Relaxed structures: P63mc BeO(10-10) on C2/m Al2O3(100)

4 cells of BeO(10-10) on 3 of Al2O3(100), with [1-210] along [001]; the film is strained by +4.3% and −0.3% in the plane and −1.1% along its normal. The learned potential PET-MAD placed the film on the substrate, for up to three pairs of terminations. DFT then relaxed up to 6 Å on each side of the interface, with the rest of the substrate held and the rest of the film rigid, and the same atoms of each slab alone.

The interface (48 Al, 56 Be and 128 O atoms), relaxed in r2SCAN+rVV10:
232
Lattice="0 5.6097 0 -8.7086 0 0 0 0 51.2" pbc="T T F"
O -7.257 1.139 6.74
O -4.354 1.139 6.74
O -1.451 1.139 6.74
O -7.258 4.311 6.765
O -4.355 4.311 6.765
O -1.452 4.311 6.765
Al -5.805 5.534 6.999
Al -2.902 5.534 6.999
Al 0 5.534 6.999
Al -7.256 2.719 7.579
Al -4.354 2.719 7.579
Al -1.451 2.719 7.579
O -5.805 2.703 8.594
O -2.902 2.703 8.594
O 0.001 2.703 8.594
O -5.805 5.559 8.818
O -2.902 5.559 8.818
O 0.001 5.559 8.818
Al -7.256 5.522 9.784
Al -4.354 5.522 9.784
Al -1.451 5.522 9.784
Al -5.805 2.798 10.476
Al -2.902 2.798 10.476
Al 0.001 2.798 10.476
O -7.256 3.965 10.568
O -4.354 3.965 10.568
O -1.451 3.965 10.568
O -7.256 1.454 10.674
O -4.353 1.454 10.674
O -1.451 1.454 10.674
O -5.806 2.636 12.422
O -2.903 2.636 12.422
O 0 2.636 12.422
O -5.806 0.106 12.55
O -2.903 0.106 12.55
O 0 0.106 12.55
Al -7.257 1.284 12.592
Al -4.354 1.284 12.592
Al -1.451 1.284 12.592
Al -5.806 4.162 13.36
Al -2.903 4.162 13.36
Al 0 4.162 13.36
O -7.257 4.113 14.341
O -4.354 4.113 14.341
O -1.451 4.113 14.341
O -7.257 1.406 14.45
O -4.354 1.406 14.45
O -1.451 1.406 14.45
Al -5.806 1.357 15.432
Al -2.903 1.357 15.432
Al 0 1.357 15.432
Al -7.257 4.235 16.2
Al -4.354 4.235 16.2
Al -1.451 4.235 16.2
O -5.806 5.413 16.242
O -2.903 5.413 16.242
O 0 5.413 16.242
O -5.806 2.883 16.37
O -2.903 2.883 16.37
O 0 2.883 16.37
O -7.257 4.061 18.123
O -4.354 4.061 18.123
O -1.451 4.061 18.123
O -7.257 1.531 18.252
O -4.354 1.531 18.252
O -1.451 1.531 18.252
Al -5.806 2.709 18.293
Al -2.903 2.709 18.293
Al 0 2.709 18.293
Al -7.257 5.587 19.061
Al -4.354 5.587 19.061
Al -1.451 5.587 19.061
O -5.806 5.538 20.043
O -2.903 5.538 20.043
O 0 5.538 20.043
O -5.806 2.831 20.152
O -2.903 2.831 20.152
O 0 2.831 20.152
Al -7.257 2.782 21.134
Al -4.354 2.782 21.134
Al -1.451 2.782 21.134
Al -5.806 0.05 21.902
Al -2.903 0.05 21.902
Al 0 0.05 21.902
O -7.257 1.228 21.944
O -4.354 1.228 21.944
O -1.451 1.228 21.944
O -7.257 4.308 22.072
O -4.354 4.308 22.072
O -1.451 4.308 22.072
O -5.81 5.477 23.817
O -2.881 5.488 23.835
O -0.018 5.489 23.837
O -5.81 2.981 23.929
O -2.881 2.966 23.952
O -0.019 2.964 23.953
Al -7.271 4.137 24.005
Al -4.343 4.135 24.004
Al -1.45 4.146 24.021
Al -5.813 1.415 24.679
Al -2.859 1.413 24.754
Al -0.041 1.413 24.762
O -4.353 1.377 25.632
O -7.264 1.377 25.656
O -1.451 1.38 25.812
O -7.284 4.237 25.875
O -4.333 4.237 25.866
O -1.447 4.236 25.937
Al -5.806 4.217 26.835
Al -8.699 4.217 26.925
Al -2.913 4.217 26.916
Al -7.212 1.403 27.449
Al -4.387 1.403 27.415
O -5.801 0.183 27.633
O -5.801 2.631 27.608
O -8.644 0.167 27.832
O -2.975 0.17 27.788
Al -1.484 1.403 27.765
O -8.647 2.645 27.807
O -2.974 2.643 27.766
O -1.439 1.413 29.9
O -5.785 4.217 30.144
O -1.437 4.217 30.067
Be -8.623 1.412 30.198
O -5.781 1.414 30.152
Be -8.635 4.219 30.188
Be -4.287 4.218 30.263
Be -4.291 1.413 30.358
Be -1.98 2.835 30.64
Be -1.981 5.6 30.639
O -8.002 0.017 30.724
Be -6.325 0.002 30.71
O -8.002 2.808 30.721
Be -6.325 2.824 30.711
O -3.634 0.01 30.753
O -3.633 2.816 30.751
Be -8.529 0.013 32.328
O -1.459 0.027 32.304
Be -8.529 2.813 32.328
O -1.459 2.798 32.304
O -5.814 0.009 32.368
Be -4.179 0.003 32.365
O -5.814 2.816 32.368
Be -4.179 2.823 32.365
O -7.997 1.413 33.05
O -8.003 4.218 33.046
Be -1.969 4.217 33.043
Be -6.336 1.413 33.07
O -3.638 1.413 33.056
Be -1.976 1.412 33.052
Be -6.338 4.217 33.069
O -3.63 4.218 33.058
Be -8.523 1.415 34.611
O -5.817 1.411 34.629
Be -4.169 1.415 34.611
O -1.463 1.411 34.629
Be -8.523 4.219 34.611
O -5.817 4.216 34.629
Be -4.169 4.219 34.611
O -1.463 4.216 34.629
O -7.994 0.01 35.36
Be -6.346 0.012 35.378
O -3.639 0.01 35.36
Be -1.991 0.012 35.378
O -7.994 2.815 35.36
Be -6.346 2.817 35.378
O -3.639 2.815 35.36
Be -1.991 2.817 35.378
Be -8.523 0.012 36.913
O -5.817 0.009 36.932
Be -4.169 0.012 36.913
O -1.463 0.009 36.932
Be -8.523 2.817 36.913
O -5.817 2.814 36.932
Be -4.169 2.817 36.913
O -1.463 2.814 36.932
O -7.994 1.412 37.663
Be -6.346 1.414 37.681
O -3.639 1.412 37.663
Be -1.991 1.414 37.681
O -7.994 4.217 37.663
Be -6.346 4.219 37.681
O -3.639 4.217 37.663
Be -1.991 4.219 37.681
Be -8.523 1.415 39.217
O -5.817 1.411 39.235
Be -4.169 1.415 39.217
O -1.463 1.411 39.235
Be -8.523 4.219 39.217
O -5.817 4.216 39.235
Be -4.169 4.219 39.217
O -1.463 4.216 39.235
O -7.994 0.01 39.966
Be -6.346 0.012 39.984
O -3.639 0.01 39.966
Be -1.991 0.012 39.984
O -7.994 2.815 39.966
Be -6.346 2.817 39.984
O -3.639 2.815 39.966
Be -1.991 2.817 39.984
Be -8.507 0.011 41.529
O -5.812 0.01 41.542
Be -4.153 0.011 41.529
O -1.458 0.01 41.542
Be -8.507 2.816 41.529
O -5.812 2.815 41.542
Be -4.153 2.816 41.529
O -1.458 2.815 41.542
O -7.987 1.413 42.246
Be -6.354 1.413 42.238
O -3.632 1.413 42.246
Be -2 1.413 42.238
O -7.987 4.218 42.246
Be -6.354 4.218 42.238
O -3.632 4.218 42.246
Be -2 4.218 42.238
Be -8.498 1.414 43.903
O -5.812 1.414 43.864
Be -4.144 1.414 43.903
O -1.457 1.414 43.864
Be -8.498 4.219 43.903
O -5.812 4.219 43.864
Be -4.144 4.219 43.903
O -1.457 4.219 43.864
Be -6.47 0.012 44.299
Be -2.116 0.012 44.299
Be -6.47 2.817 44.299
Be -2.116 2.817 44.299
O -7.963 0.012 44.498
O -3.609 0.012 44.498
O -7.963 2.816 44.498
O -3.609 2.816 44.498

The strained slab of P63mc BeO(10-10) alone (56 Be and 56 O atoms), relaxed in r2SCAN+rVV10:
112
Lattice="0 5.6097 0 -8.7086 0 0 0 0 28" pbc="T T F"
O -5.797 1.411 6.792
O -1.443 1.412 6.792
O -5.797 4.216 6.791
O -1.443 4.216 6.792
Be -8.661 1.412 6.982
Be -4.307 1.412 6.982
Be -8.661 4.216 6.982
Be -4.306 4.216 6.982
O -8.004 0.009 7.423
Be -6.333 0.009 7.378
O -3.649 0.009 7.423
Be -1.979 0.009 7.377
O -8.004 2.814 7.423
Be -6.333 2.814 7.377
O -3.649 2.814 7.423
Be -1.978 2.814 7.378
O -5.821 0.008 9.049
O -1.467 0.008 9.048
O -5.821 2.813 9.048
O -1.467 2.813 9.049
Be -8.542 0.009 9.053
Be -4.187 0.009 9.052
Be -8.542 2.814 9.053
Be -4.188 2.813 9.052
O -8.002 1.411 9.751
Be -6.339 1.411 9.764
O -3.648 1.411 9.751
Be -1.984 1.41 9.764
O -8.002 4.216 9.752
Be -6.339 4.215 9.764
O -3.648 4.216 9.751
Be -1.985 4.215 9.764
Be -8.532 1.412 11.314
O -5.826 1.409 11.332
Be -4.177 1.412 11.314
O -1.472 1.409 11.332
Be -8.532 4.217 11.314
O -5.826 4.214 11.332
Be -4.177 4.217 11.314
O -1.472 4.214 11.332
O -8.002 0.008 12.063
Be -6.354 0.009 12.081
O -3.648 0.008 12.063
Be -2 0.009 12.081
O -8.002 2.812 12.063
Be -6.354 2.814 12.081
O -3.648 2.812 12.063
Be -2 2.814 12.081
Be -8.532 0.01 13.617
O -5.826 0.007 13.635
Be -4.177 0.01 13.617
O -1.472 0.007 13.635
Be -8.532 2.815 13.617
O -5.826 2.812 13.635
Be -4.177 2.815 13.617
O -1.472 2.812 13.635
O -8.002 1.41 14.366
Be -6.354 1.412 14.384
O -3.648 1.41 14.366
Be -2 1.412 14.384
O -8.002 4.215 14.366
Be -6.354 4.217 14.384
O -3.648 4.215 14.366
Be -2 4.217 14.384
Be -8.532 1.412 15.92
O -5.826 1.409 15.938
Be -4.177 1.412 15.92
O -1.472 1.409 15.938
Be -8.532 4.217 15.92
O -5.826 4.214 15.938
Be -4.177 4.217 15.92
O -1.472 4.214 15.938
O -8.002 0.008 16.669
Be -6.354 0.009 16.687
O -3.648 0.008 16.669
Be -2 0.009 16.687
O -8.002 2.812 16.669
Be -6.354 2.814 16.687
O -3.648 2.812 16.669
Be -2 2.814 16.687
Be -8.516 0.009 18.232
O -5.821 0.008 18.245
Be -4.162 0.009 18.232
O -1.467 0.008 18.245
Be -8.516 2.814 18.232
O -5.821 2.813 18.245
Be -4.162 2.814 18.232
O -1.467 2.813 18.245
O -7.995 1.411 18.95
Be -6.362 1.411 18.941
O -3.641 1.411 18.95
Be -2.008 1.411 18.941
O -7.995 4.216 18.95
Be -6.362 4.216 18.941
O -3.641 4.216 18.95
Be -2.008 4.216 18.941
Be -8.507 1.412 20.607
O -5.82 1.412 20.567
Be -4.153 1.412 20.607
O -1.466 1.412 20.567
Be -8.507 4.217 20.607
O -5.82 4.217 20.567
Be -4.153 4.217 20.607
O -1.466 4.217 20.567
Be -6.479 0.01 21.002
Be -2.125 0.01 21.002
Be -6.479 2.815 21.002
Be -2.125 2.815 21.002
O -7.972 0.009 21.201
O -3.617 0.009 21.201
O -7.972 2.814 21.201
O -3.617 2.814 21.201
